Relaxed structures: AgAu on amorphous Al2O3

The learned potential PET-MAD made the oxide and the electrode by melting and quenching. DFT then relaxed the atoms toward forces of 0.1 eV/Å.

A periodic stack of oxide and electrode (Ag36Al58Au35O87), relaxed in r2SCAN:
216
Lattice="10.5 0 0 0 10.5 0 0 0 28.4619" pbc="T T T"
O 8.399 2.276 0.084
O 0.286 6.596 0.234
Al 1.096 2.934 0.296
O 8.296 8.213 0.33
O 8.519 5.68 0.38
O 5.878 6.592 0.378
Al 7.936 10.036 0.426
O 3.838 10.119 0.436
O 2.89 2.471 0.502
Al 4.209 1.259 0.588
O 10.198 3.889 0.969
Al 4.562 5.628 1.014
O 1.276 9.347 0.975
Al 6.89 7.688 1.244
O 0.518 1.407 1.319
O 2.957 6.24 1.334
O 6.427 9.311 1.46
Al 9.94 5.534 1.572
Al 8.635 2.231 1.845
O 8.061 0.531 1.939
O 5.319 1.37 1.96
O 7.313 3.374 2.389
O 5.254 4.903 2.42
Al 6.387 0.034 2.705
Al 1.523 9.43 2.685
O 0.612 6.139 2.794
O 6.863 6.942 2.845
Al 2.294 6.423 2.936
Al 7.154 5.092 2.974
Al 0.508 1.229 3.092
Al 5.893 2.562 3.116
O 8.895 5.434 3.175
O 2.204 0.438 3.345
O 9.701 2.43 3.278
O 10.42 9.979 3.372
O 2.254 8.076 3.605
O 2.825 5.117 3.969
O 5.556 9.378 4.003
O 6.664 1.248 4.081
Al 4.643 4.888 4.104
O 4.581 3.09 4.166
Al 6.078 7.68 4.226
Al 10.121 6.087 4.273
O 6.519 4.705 4.605
O 4.75 6.605 4.711
Al 10.034 3.011 4.92
O 0.89 1.891 4.952
Al 10.095 9.428 5.01
Al 2.118 0.679 5.121
O 10.435 7.65 5.072
O 0.295 4.654 5.194
Al 1.946 8.137 5.444
Al 2.079 4.852 5.601
O 7.098 7.748 5.64
Al 4.833 9.981 5.556
O 3.769 0.922 5.694
Al 7.316 1.269 5.72
O 8.497 2.72 5.744
O 1.235 9.748 5.732
O 8.71 10.235 5.749
Al 4.39 2.607 5.867
Al 7.198 3.959 6.05
O 3.693 8.695 6.007
O 2.359 6.545 6.183
O 3.235 3.808 6.335
O 6.089 2.598 6.407
Al 4.118 6.992 6.374
O 6.298 10.394 6.481
Al 7.583 9.166 6.62
O 7.762 5.228 7.051
Al 6.986 6.766 7.281
O 5.284 6.583 7.509
O 7.801 8.162 7.993
Ag 0.159 0.704 8.552
Ag 8.193 3.954 8.886
Ag 2.966 0.193 9.016
Au 0.423 3.455 9.156
Ag 3.226 3.003 9.481
Ag 5.745 10.181 9.468
Ag 0.728 6.216 9.623
Ag 8.618 9.541 9.777
Ag 6.029 2.477 9.967
Au 3.544 5.723 10.128
Au 0.935 8.981 10.095
Ag 8.85 1.834 10.451
Ag 6.328 5.315 10.632
Au 3.767 8.465 10.563
Au 1.231 1.411 10.995
Ag 9.18 4.829 11.219
Au 6.548 8.051 11.186
Ag 4.083 0.943 11.475
Ag 1.509 4.308 11.639
Ag 9.375 7.581 11.667
Au 6.91 0.382 11.948
Au 4.299 3.738 12.106
Au 1.662 7.135 12.236
Au 9.649 10.344 12.427
Ag 7.106 3.254 12.516
Ag 4.507 6.604 12.737
Au 1.932 9.864 12.888
Ag 9.919 2.681 13.061
Au 7.361 6.157 13.327
Ag 4.727 9.418 13.407
Au 2.215 2.16 13.537
Ag 10.145 5.572 13.75
Au 7.553 8.878 13.992
Au 4.995 1.76 14.086
Ag 2.431 5.031 14.195
Ag 10.315 8.37 14.38
Au 7.752 1.201 14.579
Au 5.236 4.569 14.69
Ag 2.635 7.833 14.816
Au 0.025 0.685 15.058
Au 8.024 4.01 15.118
Ag 5.441 7.356 15.374
Ag 2.787 0.177 15.526
Au 0.262 3.517 15.65
Au 8.218 6.819 16.032
Au 5.582 10.222 16.038
Ag 3.022 3.009 16.131
Au 0.506 6.296 16.352
Ag 8.391 9.663 16.614
Au 5.785 2.497 16.738
Au 3.305 5.851 16.788
Au 0.675 9.034 16.979
Au 8.554 2.084 17.231
Ag 6.161 5.32 17.421
Au 3.574 8.671 17.397
Ag 0.886 1.506 17.559
Au 8.911 4.873 18.059
Ag 6.4 8.189 18.06
Au 3.759 1.042 18.219
Au 1.182 4.346 18.352
Ag 6.603 0.452 18.749
Au 3.982 3.829 18.714
Ag 9.212 7.651 18.677
Ag 1.613 7.151 18.949
Au 9.406 0.014 19.075
Ag 6.826 3.274 19.269
Ag 4.413 6.635 19.287
Au 1.633 9.986 19.429
Au 9.678 2.774 19.862
Ag 4.351 9.381 19.935
Ag 1.919 2.213 20.053
O 5.608 1.248 21.047
O 1.857 5.833 21.015
O 9.433 7.176 21.027
O 4.644 4.148 21.581
O 7.179 3.678 21.733
Al 0.372 6.462 21.722
O 6.534 6.627 21.752
Al 3.187 5.145 21.923
Al 8.085 7.579 22.023
O 7.052 9.007 21.954
Al 6.291 0.04 22.102
Al 9.006 3.657 22.098
Al 5.616 2.547 22.25
Al 6.118 5.004 22.151
Al 5.394 7.926 22.528
O 10.194 4.998 22.59
O 3.838 6.738 22.704
O 4.754 9.664 22.747
O 0.962 7.544 23.043
O 6.832 1.277 23.243
O 2.4 4.227 23.257
O 4.337 2.041 23.599
O 8.963 3.071 23.712
O 8.667 7.382 23.724
O 5.835 4.633 23.825
Al 4.001 0.229 23.906
Al 0.726 4.579 23.991
Al 2.464 7.007 23.982
O 5.997 7.572 24.158
O 2.339 0.721 24.329
Al 2.634 2.678 24.273
Al 7.899 1.975 24.454
Al 10.28 7.455 24.56
Al 5.387 5.998 24.721
O 0.953 3.028 24.796
O 1.006 6.095 24.917
O 2.779 8.6 24.901
O 10.498 9.237 25.093
Al 7.563 7.523 25.168
O 3.744 6.276 25.272
Al 1.621 9.909 25.295
O 4.901 0.294 25.441
O 9.166 1.172 25.469
Al 4.996 2.063 25.633
O 6.723 2.313 25.742
O 7.555 9.282 25.654
O 3.523 3.029 25.805
Al 10.245 2.563 25.979
O 6.616 6.183 26.04
Al 9.148 9.998 26.031
O 9.174 7.265 26.166
Al 3.741 7.756 26.182
Al 6.03 9.836 26.439
O 9.492 3.995 26.537
O 5.106 8.475 26.839
O 1.711 10.104 27.044
O 0.626 1.915 27.371
Al 3.456 3.47 27.535
Al 6.173 5.438 27.514
O 2.643 7.548 27.549
O 4.979 2.133 27.623
Al 6.851 2.175 27.577
O 6.831 0.321 27.683
O 6.957 3.968 27.783
O 9.466 10.161 27.785
O 1.904 4.41 27.865
O 4.479 4.875 27.886
Al 9.273 7.045 27.889
Al 8.748 4.004 28.074
Al 0.523 0.33 28.293
Al 1.897 6.111 28.256
Al 2.592 9.182 28.274

A periodic stack of oxide and electrode (Ag36Al58Au35O87), relaxed in r2SCAN:
216
Lattice="10.5 0 0 0 10.5 0 0 0 28.323" pbc="T T T"
O 9.342 0.763 0.055
O 1.934 1.767 0.262
O 6.66 2.406 0.267
O 6.368 7.49 0.458
O 1.717 9.784 0.583
Al 7.719 1.076 0.818
Al 1.686 7.86 0.798
Al 10.324 9.886 0.859
O 10.238 3.154 1.035
O 4.613 3.547 1.02
Al 6.386 4.138 1.036
O 3.589 7.879 0.982
Al 0.919 4.669 1.238
O 0.049 8.257 1.648
Al 1.898 0.765 1.665
O 1.715 6.304 1.718
O 9.856 5.354 1.926
Al 9.157 3.765 2.244
O 5.922 5.582 2.167
Al 6.674 7.168 2.216
O 0.315 0.443 2.371
Al 3.601 3.258 2.431
O 7.431 3.782 2.403
O 2.07 4.049 2.445
O 8.023 0.702 2.458
O 3.183 1.489 2.73
Al 10.006 6.936 2.669
Al 3.912 7.944 2.718
O 8.253 7.287 3.031
O 5.62 8.359 3.01
Al 9.45 1.004 3.376
Al 2.049 5.601 3.465
O 3.152 9.32 3.566
O 9.512 2.778 3.656
Al 6.242 4.544 3.722
O 3.542 6.588 3.815
O 4.518 3.814 3.851
Al 3.743 0.478 4.033
O 0.646 6.614 4.008
O 5.472 0.385 4.482
Al 5.865 9.149 4.617
O 6.284 6.146 4.704
O 8.74 5.277 4.787
O 6.917 3.293 4.881
O 2.016 4.479 4.905
Al 7.997 6.873 4.851
O 9.406 0.283 4.984
Al 8.673 3.6 5.019
Al 4.645 6.516 5.301
O 7.344 8.657 5.299
Al 2.892 8.961 5.417
Al 6.145 1.83 5.513
O 2.864 0.244 5.557
Al 3.584 3.823 5.582
O 4.573 8.306 5.589
Al 0.475 6.833 5.763
O 9.432 7.659 5.75
Al 8.893 9.316 5.91
O 4.522 2.289 6.03
O 9.853 2.884 6.173
Al 0.894 3.893 6.215
O 1.731 7.988 6.16
O 4.234 5.24 6.371
Al 9.137 1.256 6.62
O 7.391 1.354 6.576
O 2.245 2.869 6.702
O 0.432 5.45 6.814
Al 3.206 1.385 6.907
O 9.302 10.161 7.385
Ag 1.648 8.17 8.503
Ag 9.605 5.582 8.613
Ag 4.557 4.644 8.737
Au 3.111 0.05 8.933
Ag 7.335 3.687 8.934
Au 9.949 2.727 9.086
Ag 0.195 0.003 9.199
Ag 2.248 2.735 9.241
Ag 7.8 0.648 9.256
Ag 5.168 1.865 9.272
Ag 7.36 8.497 10.541
Ag 10.208 7.637 10.555
Au 5.37 6.467 10.721
Au 2.583 6.9 10.688
Au 0.394 4.78 10.919
Au 8.068 5.726 10.868
Ag 4.582 9.132 10.888
Au 3.187 4.275 11.228
Ag 1.732 9.523 11.215
Ag 5.874 3.679 11.296
Ag 8.558 2.751 11.446
Au 0.853 1.768 11.479
Ag 3.651 1.328 11.626
Au 9.229 10.289 11.63
Ag 6.486 0.672 11.662
Ag 3.7 6.341 13.222
Au 0.839 6.668 13.157
Ag 8.664 7.637 13.247
Au 1.362 3.863 13.414
Au 6.486 5.728 13.371
Ag 5.956 8.52 13.441
Ag 9.146 4.773 13.464
Au 3.252 9.226 13.506
Ag 4.279 3.452 13.663
Au 0.335 9.411 13.74
Ag 9.852 1.847 13.846
Au 7.021 2.766 13.808
Ag 5.098 0.73 14.07
Ag 2.141 1.174 14.133
Au 7.967 10.313 14.253
Au 2.899 4.936 15.552
Au 1.877 7.921 15.555
Au 4.953 6.836 15.678
Ag 0.081 5.816 15.876
Au 7.819 6.263 15.857
Au 0.95 2.941 16.044
Ag 8.7 3.597 16.061
Au 5.858 4.121 16.098
Au 3.838 2.119 16.195
Au 9.614 8.628 16.174
Ag 3.98 9.679 16.184
Ag 6.594 1.349 16.411
Au 6.753 8.897 16.377
Au 9.568 0.945 16.45
Au 2.576 6.493 17.8
Au 2.589 3.745 18.242
Ag 9.149 5.222 18.386
Au 5.128 7.623 18.421
Au 7.961 -0.001 18.551
Au 2.648 1.1 18.576
Au 0.11 7.595 18.587
Ag 5.229 10.416 18.624
Ag 7.833 2.745 18.715
Ag 5.122 2.753 18.737
Au 2.658 8.979 18.7
Ag 0.065 2.653 18.781
Au 6.472 5.207 18.755
Ag 7.867 7.72 18.823
Ag 0.17 10.334 18.794
Au 0.943 5.242 19.79
Ag 3.982 5.496 19.869
Al 2.826 0.47 21.134
O 4.176 1.77 21.243
O 7.315 8.389 21.229
O 7.074 0.849 21.422
O 1.688 9.702 21.443
O 9.526 3.302 21.618
O 9.5 0.549 21.722
O 1.789 1.919 21.781
O 4.217 4.377 21.812
Al 8.448 1.968 21.874
Al 8.127 9.797 21.885
O 4.299 9.941 21.915
Al 5.426 0.836 22.034
Al 3.224 2.983 22.144
Al 6.924 7.096 22.273
Al 0.26 9.979 22.304
Al 0.569 3.071 22.361
O 5.079 7.11 22.397
O 6.855 5.258 22.638
O 9.593 8.703 22.619
O 1.783 4.316 22.738
Al 5.081 5.395 22.82
Al 4.181 8.544 22.937
O 7.906 2.485 23.542
O 5.614 1.37 23.676
O 7.735 10.043 23.651
Al 7.77 4.248 23.806
O 7.492 7.412 23.915
O 3.471 2.843 23.984
O 2.757 8.49 24.043
O 0.227 2.672 24.118
O 0.597 10.408 24.05
Al 2.788 4.448 24.175
Al 8.795 8.619 24.221
O 5.121 8.911 24.427
Al 7.251 1.029 24.532
O 4.337 5.331 24.45
O 9.166 4.932 24.647
Al 1.258 8.975 24.827
Al 10.453 1.211 25.06
Al 4.606 1.907 25.051
Al 0.086 4.084 25.148
O 10.309 8.029 25.141
Al 6.439 8.064 25.174
O 6.868 4.352 25.378
O 1.648 4.949 25.435
Al 3.698 9.351 25.465
O 8.829 0.786 25.624
O 3.546 0.625 25.656
O 6.124 1.036 25.986
Al 5.243 5.003 26.008
O 7.808 8.818 25.98
O 6.064 6.715 26.284
O 2.083 9.366 26.333
O 4.646 3.287 26.429
Al 8.352 4.613 26.43
O 0.945 1.454 26.471
O 9.776 3.542 26.662
Al 10.174 7.544 26.833
O 4.756 8.907 26.919
O 8.914 6.323 27.003
Al 8.535 10.159 27.024
Al 2.185 5.558 27.057
Al 2.389 0.546 27.186
O 3.914 5.953 27.186
Al 5.574 10.454 27.271
O 1.242 7.022 27.514
Al 7.297 6.667 27.564
O 9.755 9.001 27.671
Al 0.468 2.623 27.828
O 7.103 4.916 27.907
Al 4.684 7.44 27.935
Al 4.946 2.456 27.983
O 1.492 4.271 27.954
O 4.278 0.838 28.082
O 7.07 10.246 28.136

A periodic stack of oxide and electrode (Ag36Al58Au35O87), relaxed in r2SCAN:
216
Lattice="10.5 0 0 0 10.5 0 0 0 28.5715" pbc="T T T"
O 8.405 8.981 0.113
O 6.104 0.629 0.336
O 0.635 1.264 0.308
O 5.775 7.987 0.419
O 8.288 2.474 0.506
Al 6.489 6.415 0.543
Al 6.693 9.449 0.617
Al 9.476 7.717 0.743
Al 9.813 1.99 1.177
Al 3.434 6.555 1.199
Al 2.141 1.919 1.268
O 4.995 5.543 1.295
O 8.028 6.862 1.536
Al 1.986 9.252 1.468
Al 7.109 1.468 1.713
O 0.475 8.213 1.719
O 3.123 3.264 1.967
O 2.303 0.363 2.231
O 6.027 2.735 2.229
Al 4.799 3.922 2.248
O 3.219 8.131 2.205
O 2.164 5.729 2.251
O 6.947 10.11 2.316
O 0.611 2.632 2.362
O 8.892 1.319 2.573
Al 1.059 6.942 2.919
Al 8.267 6.523 3.189
O 10.009 6.191 3.257
Al 2.373 4.121 3.361
Al 10.155 1.81 3.678
O 4.118 4.659 3.772
O 7.887 4.949 3.897
Al 6.835 9.408 3.888
Al 2.321 0.731 3.962
Al 3.569 8.251 4.036
O 8.046 8.01 4.13
O 5.427 8.369 4.194
O 1.698 7.833 4.304
O 2.647 2.404 4.402
O 0.605 0.521 4.488
Al 9.855 4.874 4.452
O 1.196 4.814 4.619
O 9.742 3.102 4.739
O 3.328 9.975 4.655
O 6.862 0.163 5.203
Al 4.349 5.262 5.386
O 3.831 6.984 5.409
O 5.333 2.849 5.568
Al 7.439 4.828 5.632
Al 8.604 7.644 5.816
Al 3.647 2.608 5.887
O 5.982 5.798 5.904
O 8.954 5.879 5.868
Al 5.469 7.626 5.887
Al 1.22 7.846 6.021
O 10.045 8.603 5.994
Al 6.637 1.861 6.086
Al 0.187 10.286 6.103
O 7.827 3.223 6.375
O 3.228 4.293 6.383
Al 1.526 4.82 6.415
Al 9.588 2.727 6.5
Al 3.379 10.107 6.47
O 7.114 8.233 6.555
O 9.693 1.019 6.746
O 1.731 9.45 6.687
O 4.814 9.133 6.806
Al 6.448 9.871 6.846
O 3.257 1.26 6.889
O 1.325 6.442 6.969
O 0.378 3.713 7.092
O 6.478 0.934 7.552
Ag 5.886 5.379 9.121
Ag 2.212 1.766 9.191
Ag 7.753 3.343 9.322
Ag 9.855 1.059 9.35
Ag 0.034 3.892 9.374
Au 8.533 6.064 9.393
Ag 0.844 6.673 9.371
Ag 1.488 9.44 9.401
Ag 9.148 8.803 9.521
Ag 3.709 7.146 9.565
Ag 7.049 0.565 9.654
Au 6.369 8.104 9.702
Au 3.962 3.917 10.354
Au 3.687 1.284 11.46
Ag 0.923 0.578 11.604
Ag 6.243 2.606 11.557
Au 1.575 3.325 11.588
Ag 3.142 8.954 11.636
Au 9.173 2.799 11.651
Ag 10.083 5.494 11.729
Au 5.756 9.883 11.736
Ag 5.414 5.976 11.787
Ag 2.455 6.063 11.786
Au 0.38 8.212 11.754
Au 8.627 10.462 11.787
Ag 8.003 7.521 11.882
Au 5.223 1.116 13.923
Ag 3.185 3.191 13.9
Ag 2.508 0.338 14.001
Ag 7.976 1.709 13.959
Ag 0.323 2.432 13.985
Au 5.926 3.889 14.017
Au 8.732 4.489 13.984
Au 1.856 7.977 14.144
Au 4.655 8.749 14.063
Au 7.45 9.334 14.113
Au 10.238 10.061 14.051
Ag 1.106 5.168 14.157
Au 3.896 5.942 14.241
Au 6.7 6.593 14.222
Ag 9.585 7.202 14.201
Au 1.902 2.126 16.334
Au 4.074 0.023 16.414
Au 6.862 0.654 16.393
Au 9.617 1.317 16.36
Au 4.668 2.828 16.426
Au 7.521 3.415 16.44
Au 1.287 9.75 16.442
Ag 10.311 4.101 16.547
Au 3.448 7.675 16.545
Au 6.244 8.334 16.544
Ag 9.044 8.974 16.535
Au 8.322 6.183 16.589
Ag 2.647 4.872 16.685
Ag 5.454 5.536 16.686
Ag 0.614 6.929 16.699
Ag 8.402 0.204 18.814
Au 0.69 0.989 18.788
Au 3.459 1.592 18.869
Ag 6.221 2.308 18.881
Au 2.902 9.297 18.902
Au 5.656 9.96 18.873
Au 7.021 5.12 19.03
Ag 7.775 7.915 19.036
Ag 0.12 8.664 19.03
Au 8.978 2.995 19.112
Ag 1.343 3.727 19.061
Ag 9.825 5.807 19.146
Au 2.127 6.51 19.109
Ag 4.944 7.171 19.089
Ag 4.162 4.397 19.208
O 10.206 9.461 21.436
Al 8.501 10.354 21.419
O 7.129 0.994 21.749
Al 8.221 2.554 21.688
O 2.949 7.184 21.711
O 2.413 10.422 21.819
O 9.487 1.262 21.892
O 4.619 1.82 21.934
O 6.885 3.778 21.915
O 6.635 6.444 21.915
O 1.335 2.238 22.011
O 3.73 4.373 21.96
O 5.08 9.261 22.01
Al 0.587 0.435 22.092
O 9.431 6.449 22.121
Al 3.255 8.849 22.125
Al 2.927 1.585 22.305
Al 5.192 3.521 22.327
Al 5.63 0.438 22.435
O 9.258 3.868 22.367
Al 7.959 5.326 22.36
Al 6.37 8.041 22.448
Al 9.577 8.145 22.398
O 7.931 8.931 22.393
Al 2.809 5.703 22.642
Al 0.417 3.521 22.845
O 1.115 5.162 23.12
O 0.672 0.032 23.843
Al 10.155 6.121 23.895
O 0.028 7.904 23.895
O 2.97 8.631 23.884
O 2.954 1.666 24.092
O 5.291 3.375 24.105
O 5.455 0.471 24.183
O 8.219 5.785 24.155
O 5.939 7.894 24.201
O 3.657 5.938 24.274
O 0.384 2.886 24.505
Al 4.193 7.59 24.723
Al 1.313 8.954 24.687
Al 1.396 1.282 24.874
Al 4.504 1.954 24.941
Al 4.659 4.691 25.142
Al 7.031 6.724 25.1
O 10.431 5.605 25.666
Al 5.489 10.006 25.725
O 5.756 5.815 25.822
O 1.955 10.179 25.941
O 3.746 3.428 25.979
Al 0.152 3.758 26.05
O 1.68 7.652 26.04
O 4.332 8.64 26.182
O 8.238 7.354 26.286
O 4.688 0.94 26.425
O 6.995 9.783 26.47
O 1.206 1.998 26.555
O 9.997 9.937 26.779
O 9.074 3.927 26.867
Al 8.5 9.098 26.86
Al 8.982 5.822 26.954
Al 2.771 8.629 27.049
Al 2.549 3.053 27.143
Al 1.257 6.29 27.13
O 1.478 4.459 27.223
Al 0.921 0.246 27.362
O 6.022 3.092 27.611
Al 5.08 1.706 27.944
Al 7.617 3.607 27.872
O 7.523 5.395 28.092
O 10.185 6.616 28.093
O 2.696 6.958 28.202
O 3.289 2.047 28.4
O 2.088 9.624 28.356

A periodic stack of oxide and electrode (Ag36Al58Au35O87), relaxed in r2SCAN:
216
Lattice="10.5 0 0 0 10.5 0 0 0 28.1021" pbc="T T T"
O 8.628 6.098 0
O 7.957 0.607 0.23
O 7.79 3.209 0.438
Al 4.627 5.388 0.509
Al 7.37 7.294 0.633
O 5.053 3.614 0.709
O 5.6 6.802 0.734
O 2.902 5.546 0.985
O 4.312 0.976 1.092
O 3.461 8.764 1.083
Al 1.811 7.884 1.224
O 0.369 6.648 1.303
Al 2.664 10.44 1.262
Al 0.484 2.365 1.353
O 6.719 8.807 1.621
Al 6.618 3.439 1.67
Al 8.232 0.953 1.888
O 1.289 3.785 1.877
Al 5.016 8.296 1.911
O 1.886 1.408 1.963
O 1.176 9.43 1.978
O 8.117 6.951 2.298
O 9.6 2.013 2.393
O 6.709 1.752 2.497
Al 1.831 5.391 2.491
O 8.943 10.006 2.584
Al 5.089 1.026 2.687
Al 9.78 6.556 2.725
O 6.396 4.74 2.751
O 2.27 7.128 2.852
Al 7.915 8.64 2.947
Al 2.45 2.777 3.092
O 4.927 9.83 3.088
O 4.897 7.26 3.444
Al 0.126 9.488 3.459
O 2.984 4.458 3.551
O 4.033 2.042 3.678
O 0.279 5.457 3.66
Al 6.136 5.99 3.913
O 9.625 7.992 3.859
Al 10.074 1.906 4.073
O 1.219 2.431 4.345
Al 3.088 7.6 4.335
O 7.19 8.715 4.604
O 10.2 0.254 4.671
Al 5.55 9.445 4.712
O 1.542 8.846 4.818
O 8.74 2.541 5.016
O 7.544 6.139 5.12
O 5.767 0.665 5.207
Al 3.569 4.838 5.174
O 5.208 5.365 5.321
Al 0.732 5.533 5.367
O 2.447 6.218 5.422
O 4.039 8.794 5.425
Al 4.426 2.015 5.486
Al 8.584 7.606 5.463
Al 7.172 1.763 5.653
O 5.984 3.017 5.916
O 2.944 0.978 6.043
Al 2.676 9.763 6.035
Al 1.688 2.444 6.095
O 3.265 3.364 6.055
O 10.22 6.746 6.104
O 0.583 4.041 6.266
Al 6.68 4.768 6.305
Al 0.547 8.275 6.35
Al 9.578 0.274 6.401
O 9.425 9.008 6.452
Al 9.542 3.184 6.604
O 0.139 1.692 6.843
O 8.032 0.901 6.873
O 8.19 4.143 7.037
O 1.706 9.098 7.319
Ag 6.029 7 8.083
Ag 8.504 5.864 8.626
Ag 6.588 1.547 8.704
Ag 5.794 4.454 8.994
Ag 8.139 8.644 9.001
Ag 5.223 9.535 9.096
Ag 2.977 4.305 9.283
Ag 3.629 7.132 9.494
Ag 2.264 9.698 9.485
Ag 1.165 2.053 9.627
Ag 3.96 1.552 9.701
Ag 0.159 7.452 9.835
Au 0.093 4.616 10.039
Au 8.887 2.41 10.19
Au 10.063 10.293 10.167
Au 6.4 7.608 10.93
Ag 7.251 0.037 10.967
Ag 6.175 2.776 11.193
Au 7.931 5.072 11.226
Au 4.882 5.323 11.521
Au 2.072 5.924 11.47
Ag 4.025 8.986 11.659
Ag 2.006 0.623 11.864
Ag 3.064 3.206 11.895
Au 8.873 8.285 11.982
Ag 1.189 8.421 12.339
Ag 0.119 2.946 12.491
Au 4.721 0.973 12.862
Au 10.174 5.867 12.951
Au 9.975 0.165 13.097
Au 7.477 1.499 13.328
Ag 6.482 9.145 13.412
Au 3.561 6.992 13.637
Au 6.296 6.35 13.679
Ag 5.249 3.652 13.921
Au 8.155 4.121 13.919
Ag 1.919 4.678 14.161
Ag 2.862 9.709 14.211
Ag 2.404 1.926 14.404
Au 8.686 7.456 14.754
Ag 1.069 7.412 15.04
Ag 10.035 2.258 15.15
Au 5.289 0.163 15.469
Au 8.157 10.107 15.489
Au 0.479 10.152 15.667
Ag 9.935 5.061 15.849
Ag 7.253 2.33 16.036
Au 4.052 5.379 15.954
Ag 6.339 7.937 16.145
Ag 6.887 5.143 16.254
Au 3.484 8.113 16.314
Ag 4.473 2.658 16.471
Au 1.731 3.402 16.613
Ag 2.817 0.331 17.058
Au 9.968 7.429 17.392
Au 9.355 1.123 17.632
Au 5.418 9.854 18.041
Au 8.511 3.716 18.317
Au 4.861 6.741 18.348
Au 0.378 5.001 18.526
Au 2.066 7.226 18.622
Au 8.135 9.339 18.573
Au 0.639 9.67 18.582
Ag 7.684 6.46 18.698
Au 6.802 1.581 18.833
Ag 5.8 4.162 18.757
Au 3.055 4.568 18.832
Ag 1.074 2.123 19.018
Au 3.965 1.921 19.196
Ag 3.249 9.554 19.632
Au 6.011 8.421 20.187
O 9.197 6.418 20.56
O 10.464 1.129 21.072
Al 9.983 7.685 21.462
O 2.764 0.513 21.623
O 1.006 8.639 21.593
Al 1.059 10.434 21.622
O 7.634 2.157 21.689
Al 8.826 5.151 21.674
Al 9.324 2.076 21.927
O 9.962 3.794 21.893
Al 3.406 2.149 21.963
O 7.121 4.861 21.951
O 4.778 3.346 22.051
Al 6.503 3.251 22.345
O 8.863 8.67 22.319
O 2.383 3.621 22.417
O 0.598 6.335 22.403
O 6.071 7.725 22.397
Al 0.912 4.53 22.625
Al 1.914 7.582 22.827
O 3.184 6.245 22.892
Al 3.889 4.606 23.027
O 3.381 8.68 22.981
Al 7.358 8.872 23.124
Al 7.01 6.277 23.225
O 8.775 5.966 23.324
O 1.185 0.102 23.429
Al 4.547 7.376 23.415
Al 2.983 10.326 23.518
O 3.848 1.381 23.655
O 9.278 1.528 23.69
O 5.426 5.6 23.673
O 6.809 10.373 23.673
O 6.424 2.631 24.109
Al 7.583 1.264 24.259
O 0.552 4.77 24.334
Al 10.253 6.421 24.266
O 7.255 7.705 24.489
O 1.011 7.763 24.475
Al 0.166 0.899 24.565
O 4.04 3.978 24.739
Al 4.763 2.381 24.767
O 4.668 7.306 25.256
O 2.93 9.736 25.29
O 0.861 2.302 25.454
Al 4.898 5.475 25.482
Al 0.133 3.904 25.779
O 9.579 6.342 25.899
Al 1.386 8.868 25.872
O 7.871 1.01 26.01
Al 6.279 7.808 25.956
O 0.4 10.381 26.005
O 8.917 3.679 26.218
O 6.546 5.767 26.219
O 4.616 1.603 26.391
Al 4.013 10.36 26.508
Al 8.213 5.32 26.568
O 5.587 9.586 26.552
Al 1.268 1.335 26.924
O 3.955 5.174 26.963
O 0.804 4.919 27.122
Al 7.246 10.119 27.078
O 7.536 8.338 27.211
Al 8.531 2.166 27.343
O 1.18 7.875 27.4
O 2.522 0.2 27.575
O 2.503 2.807 27.614
Al 10.401 6.5 27.572
Al 2.406 4.577 27.66
O 10.363 1.926 27.882
Al 4.155 2.285 28.002
